Relaxed structures from a DFT study of I on Se's site in free-standing monolayer 2H-WSe2

They can include metastable forms and reference structures, such as a clean host or a free molecule. Learned potentials proposed many of the starting structures, and made any amorphous part.

A slab (ISe161W81, charge +1), relaxed in r2SCAN+rVV10:
243
Lattice="29.6926 0 0 -14.8463 25.7145 0 0 0 19" pbc="T T F"
Se 13.196 1.906 7.644
Se 16.497 1.906 7.644
Se 11.546 4.762 7.646
Se 14.846 4.762 7.641
Se 18.147 4.762 7.646
Se 9.897 7.619 7.647
Se 13.197 7.619 7.639
Se 16.496 7.619 7.639
Se 19.796 7.619 7.646
Se 8.248 10.475 7.646
Se 11.547 10.476 7.639
Se 14.846 10.476 7.637
Se 18.145 10.476 7.639
Se 21.445 10.475 7.646
Se -6.598 13.332 7.644
Se -3.299 13.329 7.649
Se 3.299 13.329 7.649
Se 6.598 13.332 7.644
Se 9.898 13.333 7.641
Se 13.197 13.334 7.639
Se 16.496 13.334 7.639
Se 19.795 13.333 7.641
Se -8.249 16.191 7.644
Se -4.95 16.19 7.643
Se -1.65 16.188 7.643
Se 1.65 16.188 7.643
Se 4.95 16.19 7.643
Se 8.249 16.191 7.644
Se 11.548 16.191 7.646
Se 14.846 16.191 7.647
Se 18.144 16.191 7.646
Se -3.301 19.049 7.643
Se 0 19.048 7.642
Se 3.301 19.049 7.643
Se -6.602 19.051 7.649
Se 6.602 19.051 7.649
Se -1.652 21.907 7.643
Se 1.652 21.907 7.643
Se -3.304 24.764 7.649
Se 0 24.763 7.643
Se 3.304 24.764 7.649
Se 3.285 1.914 7.731
Se 6.591 1.908 7.683
Se 9.894 1.906 7.656
Se 19.798 1.906 7.655
Se 23.1 1.907 7.679
Se 26.407 1.914 7.728
Se -1.651 4.746 7.728
Se 1.651 4.746 7.731
Se 4.945 4.76 7.692
Se 8.245 4.763 7.662
Se 21.447 4.763 7.661
Se 24.746 4.761 7.689
Se -3.299 7.613 7.68
Se 0 7.599 7.698
Se 3.299 7.612 7.682
Se 6.598 7.616 7.662
Se 23.095 7.617 7.661
Se -4.948 10.473 7.655
Se -1.648 10.466 7.665
Se 1.649 10.466 7.665
Se 4.948 10.473 7.656
Se 0 13.327 7.651
Se 9.901 19.05 7.655
Se 13.199 19.049 7.662
Se 16.494 19.05 7.662
Se -9.9 19.05 7.656
Se -11.553 21.909 7.682
Se -8.257 21.912 7.666
Se -4.955 21.908 7.651
Se 4.954 21.908 7.651
Se 8.256 21.911 7.665
Se 11.553 21.908 7.681
Se 14.847 21.908 7.691
Se -13.211 24.769 7.731
Se -9.916 24.773 7.7
Se -6.609 24.767 7.666
Se 6.607 24.766 7.665
Se 9.915 24.772 7.697
Se 13.213 24.769 7.729
Se 0 1.905 7.828
W 6.601 0.002 9.347
W 9.899 0.001 9.321
W 13.197 0.001 9.31
W 16.495 0.001 9.31
W 19.793 0.002 9.321
W 23.091 0.002 9.344
W 8.255 2.861 9.331
W 11.55 2.859 9.313
W 14.846 2.859 9.307
W 18.142 2.859 9.313
W 21.437 2.861 9.33
W 6.607 5.719 9.338
W 9.903 5.717 9.317
W 13.198 5.716 9.306
W 16.494 5.716 9.306
W 19.79 5.718 9.315
W 23.085 5.72 9.336
W -1.653 8.574 9.345
W 1.654 8.573 9.346
W 4.956 8.576 9.331
W 8.253 8.575 9.317
W 11.55 8.573 9.306
W 14.846 8.572 9.303
W 18.143 8.573 9.306
W 21.439 8.574 9.315
W 24.737 8.576 9.33
W -6.602 11.43 9.313
W -3.301 11.429 9.321
W 0 11.428 9.325
W 3.301 11.429 9.321
W 6.602 11.43 9.313
W 9.9 11.429 9.306
W 13.198 11.428 9.303
W 16.495 11.428 9.303
W 19.793 11.429 9.306
W -8.249 14.285 9.307
W -4.95 14.286 9.31
W -1.65 14.286 9.312
W 1.65 14.286 9.312
W 4.95 14.286 9.31
W 8.249 14.285 9.307
W 11.548 14.284 9.306
W 14.846 14.283 9.306
W 18.145 14.284 9.306
W -9.898 17.139 9.313
W -6.599 17.142 9.31
W -3.3 17.143 9.308
W 0 17.143 9.307
W 3.3 17.143 9.308
W 6.599 17.142 9.31
W 9.898 17.139 9.313
W 13.197 17.137 9.316
W 16.496 17.137 9.317
W -8.248 19.998 9.321
W -4.949 20 9.312
W -1.65 20 9.307
W 1.65 20 9.307
W 4.949 20 9.312
W 8.249 19.998 9.321
W 11.547 19.992 9.331
W 14.846 19.99 9.337
W 18.146 19.992 9.331
W -9.899 22.853 9.347
W -6.599 22.858 9.325
W -3.299 22.858 9.312
W 0 22.858 9.308
W 3.299 22.858 9.312
W 6.599 22.857 9.325
W 9.898 22.853 9.345
W 3.295 0.002 9.391
W 26.397 0.002 9.387
W 1.691 2.882 9.43
W 4.964 2.863 9.368
W 24.727 2.862 9.364
W 28 2.882 9.427
W 0 5.71 9.388
W 3.312 5.725 9.367
W 26.38 5.726 9.365
W 13.194 22.841 9.366
W 16.499 22.84 9.367
W 14.846 25.666 9.429
Se 6.63 1.906 11.014
Se 9.912 1.906 10.986
Se 13.201 1.906 10.975
Se 16.491 1.906 10.975
Se 19.78 1.906 10.987
Se 23.063 1.906 11.011
Se 4.977 4.779 11.024
Se 8.267 4.769 10.994
Se 11.556 4.765 10.977
Se 14.846 4.764 10.972
Se 18.137 4.765 10.977
Se 21.427 4.769 10.993
Se 24.715 4.778 11.02
Se -3.316 7.646 11.012
Se 0 7.644 11.022
Se 3.316 7.646 11.013
Se 6.614 7.632 10.994
Se 9.907 7.625 10.978
Se 13.2 7.622 10.971
Se 16.493 7.622 10.971
Se 19.786 7.625 10.978
Se 23.079 7.631 10.993
Se -4.957 10.488 10.987
Se -1.653 10.491 10.995
Se 1.653 10.491 10.995
Se 4.957 10.489 10.986
Se 8.255 10.482 10.977
Se 11.551 10.478 10.971
Se 14.846 10.476 10.968
Se 18.142 10.478 10.971
Se 21.438 10.482 10.977
Se -6.601 13.337 10.975
Se -3.302 13.34 10.979
Se 0 13.341 10.981
Se 3.302 13.34 10.979
Se 6.601 13.337 10.975
Se 9.899 13.332 10.972
Se 13.197 13.329 10.971
Se 16.495 13.329 10.971
Se 19.793 13.332 10.972
Se -8.246 16.186 10.975
Se -4.948 16.191 10.974
Se -1.65 16.193 10.974
Se 1.65 16.193 10.974
Se 4.948 16.191 10.974
Se 8.246 16.186 10.975
Se 11.545 16.182 10.977
Se 14.846 16.179 10.978
Se 18.147 16.182 10.977
Se -9.891 19.034 10.986
Se -6.594 19.043 10.979
Se -3.297 19.047 10.974
Se 0 19.048 10.972
Se 3.297 19.047 10.974
Se 6.594 19.043 10.979
Se 9.891 19.035 10.987
Se 13.193 19.028 10.994
Se 16.499 19.028 10.993
Se -11.532 21.877 11.014
Se -8.237 21.895 10.996
Se -4.942 21.901 10.981
Se -1.647 21.904 10.974
Se 1.647 21.904 10.974
Se 4.942 21.901 10.981
Se 8.237 21.895 10.995
Se 11.532 21.877 11.012
Se 14.846 21.872 11.023
Se -9.877 24.75 11.024
Se 9.876 24.75 11.021
Se -6.584 24.758 10.996
Se -3.293 24.761 10.979
Se 0 24.762 10.974
Se 3.293 24.761 10.979
Se 6.584 24.758 10.995
Se 3.362 1.904 11.062
Se 26.328 1.903 11.058
Se -1.682 4.819 11.059
Se 1.679 4.819 11.061
Se -13.164 24.707 11.061
Se 13.163 24.707 11.06
I -0.003 1.906 11.363

A slab (ISe71W36, net moment 1 μB), relaxed in rev-vdW-DF2:
108
Lattice="19.8263 0 0 -9.9132 17.1701 0 0 0 19" pbc="T T F"
Se 3.284 1.923 7.65
Se 6.602 1.908 7.609
Se 9.913 1.907 7.601
Se 13.225 1.908 7.609
Se 16.542 1.922 7.65
Se -1.646 4.754 7.646
Se 1.647 4.755 7.645
Se 4.948 4.767 7.618
Se 8.258 4.768 7.598
Se 11.568 4.768 7.599
Se 14.879 4.767 7.619
Se -3.301 7.625 7.611
Se 0 7.613 7.627
Se 3.301 7.625 7.611
Se 6.606 7.629 7.596
Se 9.913 7.629 7.592
Se 13.22 7.629 7.596
Se -4.954 10.491 7.597
Se -1.65 10.487 7.604
Se 1.65 10.487 7.604
Se 4.954 10.491 7.597
Se 8.261 10.491 7.589
Se 11.565 10.491 7.589
Se -6.608 13.355 7.598
Se -3.306 13.358 7.599
Se 0 13.355 7.602
Se 3.305 13.358 7.599
Se 6.607 13.355 7.599
Se 9.913 13.355 7.597
Se -8.264 16.214 7.61
Se -4.973 16.23 7.622
Se -1.655 16.218 7.602
Se 1.654 16.218 7.602
Se 4.973 16.229 7.622
Se 8.263 16.212 7.608
Se 0.001 1.914 7.734
W 3.282 0.002 9.314
W 6.613 0 9.291
W 13.212 0 9.291
W 16.545 0 9.313
W 4.967 2.865 9.305
W 8.262 2.863 9.283
W 11.564 2.863 9.283
W 14.859 2.864 9.305
W -3.303 5.73 9.308
W 0.001 5.716 9.332
W 3.304 5.73 9.308
W 6.613 5.728 9.285
W 9.913 5.723 9.276
W 13.214 5.727 9.285
W -1.655 8.587 9.294
W 1.655 8.586 9.294
W 4.961 8.586 9.281
W 8.261 8.585 9.273
W 11.565 8.584 9.273
W 14.866 8.586 9.281
W -3.304 11.448 9.28
W 0 11.446 9.283
W 3.304 11.448 9.28
W 6.612 11.443 9.275
W 9.913 11.44 9.273
W 13.215 11.443 9.275
W -4.957 14.305 9.284
W -1.654 14.31 9.282
W 1.653 14.31 9.282
W 4.956 14.305 9.285
W 8.258 14.3 9.286
W 11.568 14.299 9.285
W 9.91 17.101 9.299
W 0 17.168 9.284
W 1.679 2.903 9.37
W 18.148 2.901 9.37
Se 3.355 1.907 11.008
Se 6.627 1.906 10.975
Se 9.913 1.908 10.963
Se 13.2 1.905 10.975
Se 16.472 1.906 11.008
Se -1.673 4.823 11.028
Se 1.674 4.824 11.029
Se 4.973 4.779 10.98
Se 8.266 4.772 10.962
Se 11.56 4.772 10.962
Se 14.854 4.779 10.98
Se -3.315 7.65 10.976
Se 3.315 7.649 10.976
Se 6.615 7.637 10.961
Se 9.913 7.633 10.955
Se 13.212 7.637 10.961
Se 0 7.65 10.986
Se -4.96 10.496 10.958
Se -1.654 10.501 10.967
Se 1.654 10.501 10.967
Se 4.96 10.495 10.959
Se 8.263 10.489 10.956
Se 11.563 10.489 10.956
Se -6.606 13.343 10.963
Se 6.606 13.343 10.963
Se 9.913 13.337 10.961
Se -3.304 13.354 10.964
Se 0 13.356 10.963
Se 3.303 13.354 10.964
Se -8.258 16.176 10.994
Se -4.955 16.21 10.971
Se -1.648 16.213 10.969
Se 1.648 16.213 10.969
Se 4.955 16.21 10.97
Se 8.255 16.176 10.997
I 0.001 1.958 11.411

A slab (ISe161W81, net moment 1 μB), relaxed in r2SCAN+rVV10:
243
Lattice="29.6926 0 0 -14.8463 25.7145 0 0 0 19" pbc="T T F"
Se 6.589 1.908 7.611
Se 9.893 1.905 7.592
Se 13.195 1.905 7.582
Se 16.497 1.905 7.582
Se 19.8 1.905 7.59
Se 23.104 1.908 7.61
Se 4.941 4.76 7.62
Se 8.243 4.761 7.596
Se 11.545 4.761 7.582
Se 14.846 4.761 7.578
Se 18.148 4.761 7.582
Se 21.45 4.761 7.596
Se 24.752 4.76 7.621
Se -3.295 7.613 7.612
Se 0 7.599 7.63
Se 3.295 7.613 7.612
Se 6.595 7.616 7.594
Se 9.895 7.617 7.581
Se 13.196 7.617 7.575
Se 16.497 7.617 7.575
Se 19.798 7.617 7.582
Se 23.098 7.616 7.594
Se -4.946 10.473 7.588
Se -1.647 10.467 7.598
Se 1.647 10.467 7.598
Se 4.946 10.473 7.588
Se 8.245 10.474 7.578
Se 11.546 10.474 7.572
Se 14.846 10.474 7.569
Se 18.147 10.474 7.572
Se 21.447 10.474 7.578
Se -6.596 13.332 7.575
Se -3.297 13.329 7.581
Se 0 13.328 7.584
Se 3.297 13.329 7.581
Se 6.596 13.332 7.575
Se 9.895 13.332 7.57
Se 13.196 13.332 7.567
Se 16.497 13.332 7.567
Se 19.797 13.332 7.57
Se -8.245 16.19 7.571
Se -4.947 16.19 7.575
Se -1.649 16.189 7.577
Se 1.649 16.189 7.577
Se 4.947 16.19 7.575
Se 8.245 16.19 7.571
Se 11.545 16.19 7.568
Se 14.846 16.19 7.567
Se 18.147 16.19 7.568
Se -9.894 19.048 7.575
Se -6.597 19.05 7.576
Se -3.299 19.049 7.576
Se 0 19.048 7.576
Se 3.299 19.049 7.576
Se 6.597 19.05 7.576
Se 9.894 19.048 7.575
Se 13.195 19.047 7.573
Se 16.498 19.047 7.573
Se -11.542 21.904 7.585
Se -8.249 21.911 7.586
Se -4.951 21.908 7.582
Se -1.65 21.907 7.579
Se 1.65 21.907 7.579
Se 4.951 21.908 7.582
Se 8.249 21.911 7.586
Se 11.542 21.904 7.586
Se 14.846 21.907 7.586
Se -13.182 24.757 7.596
Se -9.909 24.776 7.615
Se -6.605 24.766 7.594
Se -3.302 24.764 7.584
Se 0 24.763 7.581
Se 3.302 24.764 7.584
Se 6.604 24.766 7.594
Se 9.908 24.776 7.615
Se 13.18 24.755 7.594
Se 0.001 1.91 7.743
Se 3.279 1.923 7.658
Se 26.414 1.922 7.658
Se -1.646 4.741 7.661
Se 1.646 4.742 7.66
W 13.197 0 9.247
W 16.496 0 9.247
W 11.549 2.858 9.249
W 14.846 2.857 9.245
W 18.144 2.858 9.249
W 13.197 5.715 9.243
W 16.495 5.715 9.243
W 8.251 8.574 9.249
W 11.548 8.572 9.24
W 14.846 8.572 9.237
W 18.144 8.572 9.24
W 21.442 8.574 9.249
W -6.6 11.431 9.245
W 6.6 11.431 9.245
W 9.898 11.429 9.238
W 13.197 11.428 9.233
W 16.496 11.428 9.233
W 19.794 11.429 9.238
W -8.248 14.286 9.237
W -4.949 14.287 9.242
W -1.65 14.287 9.245
W 1.65 14.287 9.245
W 4.949 14.287 9.242
W 8.248 14.286 9.237
W 11.547 14.285 9.233
W 14.846 14.284 9.231
W 18.146 14.285 9.233
W -9.896 17.14 9.236
W -6.598 17.142 9.238
W -3.299 17.143 9.24
W 0 17.143 9.241
W 3.299 17.143 9.24
W 6.598 17.142 9.238
W 9.896 17.14 9.236
W 13.196 17.139 9.234
W 16.497 17.139 9.234
W -11.545 19.993 9.242
W -8.246 19.998 9.244
W -4.948 19.999 9.243
W -1.649 20 9.242
W 1.649 20 9.242
W 4.948 19.999 9.243
W 8.246 19.998 9.244
W 11.545 19.993 9.242
W 14.846 19.992 9.24
W -3.298 22.857 9.246
W 0 22.857 9.244
W 3.298 22.857 9.246
W 3.292 0.001 9.296
W 6.602 -0.001 9.272
W 9.899 -0.001 9.256
W 19.794 0 9.253
W 23.09 -0.001 9.271
W 26.402 -0.001 9.296
W 4.961 2.863 9.294
W 8.252 2.859 9.263
W 21.441 2.859 9.263
W 24.732 2.862 9.294
W -3.306 5.726 9.295
W 0.001 5.712 9.323
W 3.307 5.726 9.295
W 6.603 5.719 9.268
W 9.9 5.716 9.25
W 19.793 5.716 9.251
W 23.09 5.719 9.269
W -4.953 8.577 9.262
W -1.652 8.575 9.278
W 1.652 8.575 9.278
W 4.953 8.577 9.262
W -3.3 11.431 9.253
W 0 11.431 9.258
W 3.3 11.431 9.254
W -13.189 22.846 9.255
W 13.189 22.847 9.256
W -9.896 22.853 9.259
W -6.597 22.857 9.253
W 6.597 22.856 9.253
W 9.896 22.852 9.259
W 14.843 25.629 9.25
W 1.675 2.888 9.368
W 28.019 2.886 9.368
Se 6.622 1.902 10.941
Se 9.907 1.904 10.921
Se 13.2 1.905 10.912
Se 16.493 1.905 10.912
Se 19.785 1.904 10.919
Se 23.071 1.901 10.941
Se 8.26 4.766 10.925
Se 11.553 4.764 10.912
Se 14.846 4.764 10.908
Se 18.14 4.764 10.912
Se 21.432 4.766 10.925
Se -3.313 7.644 10.944
Se 3.313 7.644 10.944
Se 6.609 7.63 10.925
Se 9.904 7.625 10.911
Se 13.199 7.622 10.905
Se 16.494 7.622 10.905
Se 19.789 7.624 10.912
Se 23.084 7.63 10.925
Se -4.955 10.488 10.918
Se -1.652 10.491 10.928
Se 1.652 10.491 10.928
Se 4.955 10.488 10.918
Se 8.253 10.483 10.909
Se 11.55 10.479 10.902
Se 14.846 10.478 10.899
Se 18.143 10.479 10.902
Se 21.439 10.483 10.909
Se -6.601 13.338 10.906
Se -3.301 13.341 10.912
Se 0 13.342 10.914
Se 3.301 13.341 10.912
Se 6.601 13.338 10.906
Se 9.9 13.335 10.9
Se 13.198 13.333 10.897
Se 16.495 13.333 10.897
Se 19.793 13.335 10.9
Se -8.248 16.189 10.902
Se -4.949 16.192 10.905
Se -1.65 16.194 10.907
Se 1.65 16.194 10.907
Se 4.949 16.192 10.905
Se 8.248 16.189 10.902
Se 11.547 16.187 10.899
Se 14.846 16.186 10.897
Se 18.145 16.187 10.899
Se -9.895 19.04 10.905
Se -6.597 19.044 10.906
Se -3.298 19.047 10.906
Se 0 19.048 10.906
Se 3.298 19.047 10.906
Se 6.597 19.044 10.906
Se 9.895 19.04 10.905
Se 13.197 19.038 10.904
Se 16.496 19.038 10.903
Se -11.543 21.887 10.918
Se -8.244 21.896 10.916
Se -4.945 21.9 10.912
Se -1.648 21.903 10.909
Se 1.648 21.903 10.909
Se 4.945 21.9 10.912
Se 8.243 21.896 10.917
Se 11.543 21.887 10.918
Se 14.846 21.886 10.911
Se -13.197 24.725 10.944
Se -9.889 24.748 10.936
Se 9.889 24.748 10.936
Se 13.195 24.725 10.947
Se -6.589 24.755 10.925
Se -3.295 24.76 10.914
Se 0 24.761 10.91
Se 3.295 24.76 10.914
Se 6.589 24.755 10.925
Se 3.354 1.897 10.98
Se 26.339 1.896 10.98
Se -1.678 4.818 10.995
Se 1.679 4.819 10.996
Se 4.97 4.775 10.952
Se 24.723 4.775 10.952
Se 0 7.644 10.956
I 0.001 1.993 11.433

A slab (ISe71W36, charge -1, net moment 2 μB), relaxed in rev-vdW-DF2:
108
Lattice="19.8263 0 0 -9.9132 17.1701 0 0 0 19" pbc="T T F"
Se 3.296 1.915 7.585
Se 6.604 1.906 7.575
Se 9.913 1.906 7.57
Se 13.222 1.906 7.575
Se 16.529 1.914 7.584
Se -1.654 4.76 7.584
Se 1.654 4.759 7.585
Se 4.949 4.765 7.579
Se 8.26 4.769 7.562
Se 11.567 4.769 7.562
Se 14.877 4.765 7.579
Se -3.3 7.628 7.574
Se 0 7.607 7.596
Se 3.3 7.628 7.575
Se 6.607 7.631 7.563
Se 9.913 7.631 7.563
Se 13.219 7.631 7.562
Se -4.955 10.494 7.57
Se -1.65 10.491 7.57
Se 1.65 10.491 7.57
Se 4.955 10.494 7.571
Se 8.261 10.495 7.563
Se 11.565 10.495 7.563
Se -6.61 13.36 7.575
Se -3.305 13.358 7.569
Se 0 13.355 7.575
Se 3.305 13.358 7.57
Se 6.609 13.36 7.576
Se 9.913 13.364 7.58
Se -8.272 16.22 7.585
Se -4.978 16.228 7.596
Se -1.655 16.216 7.57
Se 1.655 16.215 7.57
Se 4.977 16.228 7.597
Se 8.27 16.219 7.585
Se 0 1.908 7.7
W 8.262 2.867 9.248
W 11.564 2.867 9.248
W 6.616 5.727 9.248
W 9.913 5.721 9.243
W 13.211 5.727 9.248
W 4.961 8.584 9.249
W 8.258 8.587 9.244
W 11.568 8.587 9.243
W 14.865 8.584 9.248
W 6.612 11.443 9.249
W 9.913 11.439 9.249
W 13.214 11.444 9.248
W 3.273 0.018 9.282
W 6.616 -0.001 9.257
W 13.21 -0.001 9.258
W 16.553 0.018 9.283
W 1.711 2.895 9.298
W 4.956 2.856 9.263
W 14.87 2.856 9.263
W 18.115 2.896 9.296
W -3.3 5.726 9.263
W 0 5.688 9.281
W 3.3 5.726 9.263
W -1.655 8.592 9.258
W 1.655 8.592 9.258
W 0 11.442 9.253
W 3.299 11.45 9.252
W -3.299 11.45 9.252
W -8.256 14.311 9.263
W -4.952 14.303 9.258
W -1.656 14.311 9.253
W 1.656 14.311 9.254
W 4.952 14.303 9.259
W 8.256 14.311 9.264
W 9.912 17.102 9.297
W 0 17.164 9.252
Se 6.62 1.908 10.937
Se 9.913 1.909 10.927
Se 13.207 1.908 10.938
Se 4.967 4.775 10.936
Se 8.265 4.772 10.929
Se 11.562 4.773 10.929
Se 14.86 4.776 10.935
Se -3.31 7.641 10.937
Se 0 7.629 10.935
Se 3.31 7.641 10.937
Se 6.613 7.633 10.93
Se 9.913 7.631 10.923
Se 13.213 7.633 10.929
Se -4.958 10.492 10.927
Se -1.652 10.497 10.939
Se 1.652 10.497 10.939
Se 4.958 10.492 10.928
Se 8.262 10.488 10.93
Se 11.565 10.488 10.929
Se -6.603 13.345 10.937
Se 6.603 13.345 10.938
Se 9.913 13.343 10.936
Se -3.301 13.353 10.939
Se 0 13.355 10.932
Se 3.301 13.353 10.94
Se -4.959 16.218 10.935
Se -1.649 16.214 10.939
Se 1.649 16.214 10.94
Se 4.959 16.218 10.936
Se 3.341 1.915 10.98
Se 16.485 1.915 10.98
Se -1.677 4.798 10.979
Se 1.676 4.798 10.98
Se -8.249 16.181 10.979
Se 8.248 16.181 10.981
I 0 1.908 11.438

A slab (ISe161W81, charge -1, net moment 2 μB), relaxed in r2SCAN+rVV10:
243
Lattice="29.6926 0 0 -14.8463 25.7145 0 0 0 19" pbc="T T F"
Se 13.196 1.902 7.546
Se 16.497 1.902 7.546
Se 11.545 4.759 7.545
Se 14.846 4.76 7.543
Se 18.147 4.759 7.545
Se 9.895 7.617 7.545
Se 13.196 7.618 7.54
Se 16.497 7.618 7.54
Se 19.798 7.618 7.545
Se 8.245 10.476 7.545
Se 11.545 10.476 7.54
Se 14.846 10.476 7.539
Se 18.147 10.476 7.54
Se 21.448 10.476 7.545
Se -6.596 13.334 7.546
Se 6.596 13.334 7.546
Se 9.895 13.335 7.542
Se 13.196 13.335 7.54
Se 16.497 13.335 7.54
Se 19.797 13.335 7.542
Se -8.246 16.193 7.546
Se -4.947 16.192 7.547
Se -1.649 16.191 7.549
Se 1.649 16.191 7.549
Se 4.947 16.192 7.547
Se 8.246 16.193 7.546
Se 11.546 16.194 7.545
Se 14.846 16.194 7.545
Se 18.147 16.194 7.544
Se -3.299 19.048 7.549
Se 0 19.048 7.548
Se 3.299 19.048 7.549
Se -1.65 21.904 7.549
Se 1.65 21.904 7.549
Se 0 24.76 7.548
Se 3.298 1.905 7.585
Se 6.594 1.903 7.569
Se 9.895 1.902 7.553
Se 19.797 1.902 7.553
Se 23.098 1.903 7.568
Se 26.394 1.904 7.585
Se -1.648 4.761 7.586
Se 1.648 4.76 7.586
Se 4.942 4.758 7.572
Se 8.244 4.76 7.554
Se 21.448 4.76 7.554
Se 24.751 4.758 7.571
Se -3.295 7.616 7.568
Se 0 7.601 7.586
Se 3.295 7.616 7.568
Se 6.594 7.617 7.554
Se 23.098 7.617 7.554
Se -4.945 10.476 7.553
Se -1.647 10.472 7.56
Se 1.647 10.472 7.56
Se 4.945 10.476 7.553
Se -3.297 13.333 7.55
Se 0 13.331 7.553
Se 3.297 13.333 7.55
Se -9.896 19.051 7.552
Se -6.598 19.05 7.55
Se 6.598 19.05 7.55
Se 9.896 19.051 7.552
Se 13.196 19.052 7.553
Se 16.496 19.052 7.553
Se -11.547 21.91 7.567
Se -8.25 21.91 7.559
Se -4.95 21.906 7.553
Se 4.95 21.906 7.553
Se 8.25 21.909 7.559
Se 11.547 21.91 7.567
Se 14.846 21.914 7.571
Se -13.196 24.764 7.584
Se -9.913 24.771 7.586
Se -6.603 24.762 7.56
Se -3.301 24.761 7.551
Se 3.301 24.761 7.551
Se 6.603 24.762 7.56
Se 9.913 24.771 7.586
Se 13.196 24.764 7.584
Se 0 1.906 7.714
W 13.197 -0.002 9.213
W 16.495 -0.002 9.213
W 4.955 2.855 9.242
W 8.254 2.858 9.222
W 11.549 2.856 9.212
W 14.846 2.856 9.209
W 18.143 2.856 9.212
W 21.438 2.858 9.222
W 24.738 2.855 9.242
W -3.3 5.721 9.241
W 3.3 5.721 9.242
W 6.603 5.717 9.223
W 9.9 5.714 9.212
W 13.197 5.714 9.207
W 16.495 5.714 9.206
W 19.793 5.714 9.212
W 23.089 5.717 9.223
W -4.953 8.576 9.222
W -1.65 8.579 9.234
W 1.65 8.579 9.234
W 4.953 8.577 9.222
W 8.249 8.574 9.212
W 11.548 8.572 9.206
W 14.846 8.572 9.203
W 18.145 8.572 9.205
W 21.444 8.573 9.212
W -6.599 11.431 9.212
W -3.298 11.432 9.219
W 0 11.432 9.223
W 3.298 11.432 9.219
W 6.599 11.431 9.212
W 9.897 11.43 9.206
W 13.197 11.429 9.203
W 16.496 11.429 9.203
W 19.795 11.429 9.206
W -8.247 14.287 9.208
W -4.947 14.288 9.212
W -1.65 14.288 9.215
W 1.65 14.288 9.215
W 4.947 14.288 9.212
W 8.247 14.287 9.209
W 11.546 14.286 9.206
W 14.846 14.285 9.205
W 18.146 14.286 9.206
W -9.896 17.142 9.211
W -6.596 17.143 9.212
W -3.298 17.144 9.213
W 0 17.144 9.213
W 3.298 17.144 9.213
W 6.596 17.143 9.212
W 9.896 17.142 9.211
W 13.195 17.142 9.211
W 16.497 17.142 9.211
W -11.545 19.995 9.221
W -8.244 19.999 9.219
W -4.947 19.999 9.215
W -1.649 20 9.213
W 1.649 20 9.213
W 4.947 19.999 9.215
W 8.244 19.999 9.219
W 11.545 19.995 9.221
W 14.846 19.995 9.222
W -13.191 22.854 9.241
W -9.892 22.853 9.234
W -6.596 22.856 9.223
W -3.297 22.856 9.215
W 0 22.856 9.213
W 3.297 22.856 9.215
W 6.596 22.856 9.223
W 9.891 22.853 9.234
W 13.191 22.854 9.241
W -8.241 25.712 9.234
W -4.946 25.712 9.219
W 4.946 25.712 9.219
W 8.241 25.712 9.234
W 3.289 0.007 9.265
W 26.404 0.007 9.265
W 1.72 2.896 9.275
W 27.972 2.897 9.274
W 0 5.702 9.265
W 14.846 25.634 9.272
Se 3.34 1.909 10.939
Se 6.615 1.905 10.896
Se 9.905 1.904 10.882
Se 13.199 1.904 10.876
Se 16.493 1.904 10.876
Se 19.787 1.904 10.882
Se 23.078 1.905 10.896
Se 26.352 1.909 10.939
Se -1.674 4.795 10.938
Se 1.674 4.795 10.938
Se 4.963 4.77 10.899
Se 8.256 4.765 10.884
Se 11.551 4.763 10.874
Se 14.846 4.763 10.871
Se 18.142 4.763 10.874
Se 21.437 4.765 10.883
Se 24.73 4.77 10.898
Se -3.308 7.633 10.896
Se 0 7.63 10.903
Se 3.308 7.633 10.896
Se 6.605 7.625 10.883
Se 9.901 7.621 10.873
Se 13.198 7.62 10.869
Se 16.495 7.62 10.869
Se 19.791 7.621 10.873
Se 23.088 7.625 10.883
Se -4.952 10.483 10.882
Se -1.651 10.487 10.891
Se 1.651 10.487 10.891
Se 4.952 10.484 10.882
Se 8.251 10.479 10.874
Se 11.548 10.477 10.869
Se 14.846 10.477 10.867
Se 18.144 10.477 10.869
Se 21.442 10.479 10.874
Se -6.599 13.336 10.875
Se -3.3 13.338 10.88
Se 0 13.34 10.882
Se 3.3 13.338 10.88
Se 6.599 13.336 10.875
Se 9.898 13.333 10.871
Se 13.197 13.332 10.869
Se 16.496 13.332 10.869
Se 19.795 13.333 10.871
Se -8.247 16.189 10.875
Se -4.948 16.191 10.877
Se -1.649 16.193 10.878
Se 1.649 16.193 10.878
Se 4.948 16.191 10.877
Se 8.246 16.189 10.875
Se 11.546 16.187 10.874
Se 14.846 16.187 10.873
Se 18.146 16.187 10.874
Se -9.893 19.041 10.881
Se -6.595 19.045 10.88
Se -3.297 19.047 10.878
Se 0 19.048 10.878
Se 3.297 19.047 10.878
Se 6.595 19.045 10.88
Se 9.893 19.041 10.881
Se 13.195 19.04 10.883
Se 16.497 19.04 10.883
Se -11.539 21.891 10.896
Se -8.24 21.898 10.891
Se -4.944 21.902 10.882
Se -1.648 21.903 10.878
Se 1.648 21.903 10.878
Se 4.943 21.902 10.882
Se 8.24 21.899 10.891
Se 11.539 21.891 10.896
Se 14.846 21.89 10.897
Se -13.181 24.725 10.937
Se 13.181 24.725 10.937
Se -9.888 24.757 10.903
Se -6.589 24.758 10.892
Se -3.295 24.76 10.881
Se 0 24.761 10.877
Se 3.294 24.76 10.88
Se 6.589 24.758 10.891
Se 9.888 24.757 10.902
I 0 1.908 11.461
